Relaxed structures: Fe(110) on LaAlO3(10−14) (rhombohedral perovskite structure)

The metal film is strained to fit the substrate, and the learned potential PET-MAD placed it. DFT then relaxed the substrate's upper half and the film's two nearest planes, with the rest of the film rigid.

The substrate's slab alone (16 Al, 16 La and 48 O atoms), relaxed in r2SCAN+rVV10:
80
Lattice="-9.2664 0 0 -3.0814 -8.7391 0 0 0 28.405" pbc="T T F"
O -8.274 -7.912 5.5
O -4.033 -7.357 5.5
O -2.1 -3.542 5.5
O -7.125 -2.988 5.5
La -6.166 -7.653 6.442
La -3.088 -5.456 6.442
La -9.259 -3.283 6.442
La -6.18 -1.087 6.442
O -10.776 -7.679 6.476
O -7.738 -5.425 6.476
O -4.602 -3.309 6.476
O -1.564 -1.055 6.476
Al -3.198 -8.553 6.59
Al -9.124 -6.727 6.59
Al -6.291 -4.184 6.59
Al -2.95 -2.357 6.59
O -5.375 -5.561 7.612
O -10.119 -5.405 7.612
O -8.467 -1.192 7.612
O -3.945 -1.035 7.612
O -3.719 -7.72 8.087
O -8.512 -7.495 8.087
O -6.812 -3.35 8.087
O -2.338 -3.126 8.087
Al -7.697 -8.734 9.183
O -6.096 -7.725 9.175
La -10.789 -7.638 9.212
Al -4.617 -6.54 9.183
La -7.704 -5.452 9.212
O -3.133 -5.365 9.175
Al -10.789 -4.365 9.183
O -9.189 -3.355 9.175
La -4.616 -3.268 9.212
Al -7.709 -2.17 9.183
La -1.53 -1.082 9.212
O -6.226 -0.996 9.175
O -10.058 -5.57 10.459
O -5.511 -5.448 10.459
O -3.884 -1.201 10.459
O -8.604 -1.079 10.459
O -8.339 -7.633 10.608
O -3.792 -7.511 10.608
O -2.165 -3.263 10.608
O -6.884 -3.141 10.608
Al -12.327 -8.717 11.883
O -10.718 -7.716 11.891
La -6.147 -7.631 11.854
Al -9.233 -6.542 11.883
O -7.754 -5.357 11.891
La -3.061 -5.445 11.854
Al -6.153 -4.348 11.883
La -9.239 -3.262 11.854
O -4.544 -3.347 11.891
Al -3.059 -2.173 11.883
La -6.154 -1.075 11.854
O -1.58 -0.988 11.891
O -5.339 -5.587 12.978
O -10.131 -5.362 12.978
O -8.431 -1.217 12.978
O -3.957 -0.992 12.978
O -3.732 -7.678 13.454
O -8.476 -7.521 13.454
O -6.824 -3.308 13.454
O -2.303 -3.151 13.454
Al -4.727 -6.356 14.474
Al -10.653 -4.53 14.474
Al -7.82 -1.987 14.474
Al -4.479 -0.16 14.474
O -6.113 -7.658 14.587
La -10.763 -7.628 14.623
La -7.685 -5.431 14.624
O -3.075 -5.404 14.587
O -9.206 -3.288 14.587
La -4.59 -3.258 14.623
La -1.511 -1.061 14.624
O -6.168 -1.034 14.587
O -9.819 -5.725 15.565
O -5.577 -5.172 15.565
O -3.645 -1.356 15.565
O -8.67 -0.803 15.565

The strained film alone (56 Fe atoms), relaxed in r2SCAN+rVV10:
56
Lattice="-9.2664 0 0 -3.0814 -8.7391 0 0 0 28.405" pbc="T T F"
Fe -11.521 -8.223 17.709
Fe -6.887 -8.223 17.709
Fe -9.095 -6.974 17.709
Fe -4.461 -6.974 17.709
Fe -6.669 -5.726 17.709
Fe -2.036 -5.726 17.709
Fe -8.876 -4.477 17.709
Fe -4.243 -4.477 17.709
Fe -6.45 -3.229 17.709
Fe -1.817 -3.229 17.709
Fe -8.658 -1.98 17.709
Fe -4.024 -1.98 17.709
Fe -6.232 -0.732 17.709
Fe -1.599 -0.732 17.709
Fe -10.309 -7.595 19.73
Fe -5.675 -7.595 19.73
Fe -7.883 -6.346 19.73
Fe -3.249 -6.346 19.73
Fe -10.09 -5.098 19.73
Fe -5.457 -5.098 19.73
Fe -7.664 -3.849 19.73
Fe -3.031 -3.849 19.73
Fe -9.871 -2.601 19.73
Fe -5.238 -2.601 19.73
Fe -7.446 -1.352 19.73
Fe -2.812 -1.352 19.73
Fe -5.02 -0.104 19.73
Fe -0.387 -0.104 19.73
Fe -11.508 -8.248 21.778
Fe -6.875 -8.248 21.778
Fe -9.082 -6.999 21.778
Fe -4.449 -6.999 21.778
Fe -11.29 -5.751 21.778
Fe -6.656 -5.751 21.778
Fe -8.864 -4.502 21.778
Fe -4.23 -4.502 21.778
Fe -6.438 -3.254 21.778
Fe -1.805 -3.254 21.778
Fe -8.645 -2.006 21.778
Fe -4.012 -2.006 21.778
Fe -6.219 -0.757 21.778
Fe -1.586 -0.757 21.778
Fe -10.295 -7.624 23.796
Fe -5.662 -7.624 23.796
Fe -7.869 -6.375 23.796
Fe -3.236 -6.375 23.796
Fe -10.077 -5.127 23.796
Fe -5.443 -5.127 23.796
Fe -7.651 -3.878 23.796
Fe -3.017 -3.878 23.796
Fe -9.858 -2.63 23.796
Fe -5.225 -2.63 23.796
Fe -7.432 -1.381 23.796
Fe -2.799 -1.381 23.796
Fe -5.006 -0.133 23.796
Fe -0.373 -0.133 23.796
